Relaxed structures: Pm-3m Sr3BiN(110) on P42/mmc PtS(101)

2 cells of Sr3BiN(110) on 3 of PtS(101), with [1-10] along [10-1]; the film is strained by +0.1% and −4.4% in the plane and +1.3% along its normal. The learned potential PET-MAD placed the film on the substrate, for up to three pairs of terminations. DFT then relaxed up to 6 Å on each side of the interface, with the rest of the substrate held and the rest of the film rigid, and the same atoms of each slab alone.

The interface (12 Bi, 12 N, 48 Pt, 48 S and 36 Sr atoms), relaxed in r2SCAN+rVV10:
156
Lattice="0 7.0396 0 -10.4293 0 0 0 0 60.48" pbc="T T F"
S -6.953 3.448 7.562
S -3.477 3.448 7.562
S -0.001 3.448 7.562
Pt -8.692 2.14 8.354
Pt -5.215 2.14 8.354
Pt -1.739 2.14 8.354
Pt -10.427 5.553 8.37
Pt -6.95 5.553 8.37
Pt -3.474 5.553 8.37
S -6.952 0.762 9.018
S -3.476 0.762 9.018
S 0.001 0.762 9.018
S -10.428 5.122 10.573
S -6.951 5.122 10.573
S -3.475 5.122 10.573
Pt -6.953 0.27 11.292
Pt -3.476 0.27 11.292
Pt 0 0.27 11.292
Pt -8.689 3.781 11.288
Pt -5.213 3.781 11.288
Pt -1.736 3.781 11.288
S -10.428 2.452 12.049
S -6.951 2.452 12.049
S -3.475 2.452 12.049
S -6.953 6.826 13.555
S -3.476 6.826 13.555
S 0 6.826 13.555
Pt -6.953 1.975 14.311
Pt -3.476 1.975 14.311
Pt 0 1.975 14.311
Pt -8.691 5.495 14.311
Pt -5.215 5.495 14.311
Pt -1.738 5.495 14.311
S -6.953 4.164 15.066
S -3.476 4.164 15.066
S 0 4.164 15.066
S -6.953 1.503 16.578
S -3.476 1.503 16.578
S 0 1.503 16.578
Pt -8.691 0.172 17.333
Pt -5.215 0.172 17.333
Pt -1.738 0.172 17.333
Pt -6.953 3.692 17.333
Pt -3.476 3.692 17.333
Pt 0 3.692 17.333
S -6.953 5.881 18.089
S -3.476 5.881 18.089
S 0 5.881 18.089
S -6.953 3.22 19.601
S -3.476 3.22 19.601
S 0 3.22 19.601
Pt -8.691 1.889 20.356
Pt -5.215 1.889 20.356
Pt -1.738 1.889 20.356
Pt -6.953 5.409 20.356
Pt -3.476 5.409 20.356
Pt 0 5.409 20.356
S -6.953 0.558 21.112
S -3.476 0.558 21.112
S 0 0.558 21.112
S -6.953 4.937 22.624
S -3.476 4.937 22.624
S 0 4.937 22.624
Pt -6.953 0.086 23.379
Pt -3.476 0.086 23.379
Pt 0 0.086 23.379
Pt -8.691 3.606 23.379
Pt -5.215 3.606 23.379
Pt -1.738 3.606 23.379
S -6.953 2.275 24.135
S -3.476 2.275 24.135
S 0 2.275 24.135
S -6.952 6.639 25.645
S -3.474 6.639 25.645
S -10.428 6.669 25.666
Pt -10.428 1.833 26.434
Pt -6.949 1.806 26.386
Pt -3.477 1.806 26.386
Pt -5.213 5.304 26.429
Pt -8.696 5.327 26.466
Pt -1.73 5.327 26.466
S -6.969 3.971 27.187
S -3.457 3.971 27.187
S -10.428 3.982 27.28
S -6.903 1.258 28.597
S -3.52 1.258 28.597
S -10.426 1.282 28.666
Pt -8.687 6.837 29.149
Pt -1.735 6.837 29.149
Pt -5.211 6.879 29.235
Pt -6.689 3.488 29.469
Pt -3.734 3.488 29.469
Pt -10.426 3.444 29.635
S -10.426 5.646 30.136
S -6.948 5.624 30.132
S -3.475 5.624 30.132
Sr -8.069 1.531 31.405
Sr -2.353 1.531 31.405
Bi -5.211 3.162 31.991
Sr -5.21 6.711 32.497
Bi -10.425 3.162 32.903
Sr -10.425 6.548 32.989
N -7.813 6.927 33.174
N -2.61 6.928 33.174
Sr -7.618 4.809 34.37
Sr -2.803 4.809 34.37
Sr -7.835 1.288 35.079
Sr -2.586 1.287 35.079
N -7.778 3.378 36.582
N -2.642 3.378 36.583
Sr -10.425 3.469 36.572
Bi -5.21 6.84 36.714
Sr -5.21 3.396 36.805
Bi -10.425 6.882 36.758
Sr -7.818 1.633 38.497
Sr -2.603 1.633 38.497
Sr -7.818 5.153 38.497
Sr -2.603 5.153 38.497
Bi -10.425 3.393 40.362
Bi -5.21 3.393 40.362
Sr -10.425 6.913 40.362
N -7.818 6.913 40.362
Sr -5.21 6.913 40.362
N -2.603 6.913 40.362
Sr -7.818 1.633 42.227
Sr -2.603 1.633 42.227
Sr -7.818 5.153 42.227
Sr -2.603 5.153 42.227
Sr -10.425 3.393 44.092
N -7.818 3.393 44.092
Sr -5.21 3.393 44.092
N -2.603 3.393 44.092
Bi -10.425 6.913 44.092
Bi -5.21 6.913 44.092
Sr -7.818 1.633 45.957
Sr -2.603 1.633 45.957
Sr -7.818 5.153 45.957
Sr -2.603 5.153 45.957
Bi -10.425 3.393 47.822
Bi -5.21 3.393 47.822
Sr -10.425 6.913 47.822
N -7.818 6.913 47.822
Sr -5.21 6.913 47.822
N -2.603 6.913 47.822
Sr -7.816 5.016 49.518
Sr -2.602 5.016 49.518
Sr -7.814 1.524 49.856
Sr -2.6 1.524 49.856
Bi -10.424 6.782 51.386
Bi -5.21 6.782 51.386
N -7.822 3.568 51.571
N -2.607 3.568 51.571
Sr -10.422 3.174 51.663
Sr -5.208 3.174 51.663
Sr -7.818 5.426 52.968
Sr -2.603 5.426 52.968

The strained slab of Pm-3m Sr3BiN(110) alone (12 Bi, 12 N and 36 Sr atoms), relaxed in r2SCAN+rVV10:
60
Lattice="0 7.0396 0 -10.4293 0 0 0 0 34.56" pbc="T T F"
Sr -7.818 1.955 6.544
Sr -2.604 1.956 6.544
Sr -10.425 6.726 7.898
Sr -5.21 6.726 7.901
N -7.819 0.082 7.958
N -2.604 0.082 7.958
Bi -10.425 3.263 8.103
Bi -5.211 3.263 8.105
Sr -7.818 5.041 9.66
Sr -2.602 5.041 9.661
Sr -7.818 1.502 9.998
Sr -2.603 1.502 9.998
Sr -10.424 3.415 11.694
N -7.818 3.417 11.672
Sr -5.209 3.416 11.694
N -2.603 3.417 11.672
Bi -10.425 6.876 11.689
Bi -5.21 6.876 11.689
Sr -7.816 1.646 13.541
Sr -2.602 1.646 13.541
Sr -7.816 5.166 13.541
Sr -2.602 5.166 13.541
Bi -10.424 3.406 15.406
Bi -5.209 3.406 15.406
Sr -10.424 6.926 15.406
N -7.816 6.926 15.406
Sr -5.209 6.926 15.406
N -2.602 6.926 15.406
Sr -7.816 1.646 17.271
Sr -2.602 1.646 17.271
Sr -7.816 5.166 17.271
Sr -2.602 5.166 17.271
Sr -10.424 3.406 19.136
N -7.816 3.406 19.136
Sr -5.209 3.406 19.136
N -2.602 3.406 19.136
Bi -10.424 6.926 19.136
Bi -5.209 6.926 19.136
Sr -7.816 1.646 21.001
Sr -2.602 1.646 21.001
Sr -7.816 5.166 21.001
Sr -2.602 5.166 21.001
Bi -10.424 3.406 22.866
Bi -5.209 3.406 22.866
Sr -10.424 6.926 22.866
N -7.816 6.926 22.866
Sr -5.209 6.926 22.866
N -2.602 6.926 22.866
Sr -7.815 5.029 24.562
Sr -2.6 5.029 24.562
Sr -7.813 1.537 24.901
Sr -2.598 1.537 24.901
Bi -10.423 6.795 26.43
Bi -5.208 6.795 26.43
N -7.82 3.582 26.615
N -2.606 3.582 26.615
Sr -10.421 3.187 26.707
Sr -5.206 3.187 26.707
Sr -7.817 5.439 28.012
Sr -2.602 5.439 28.012
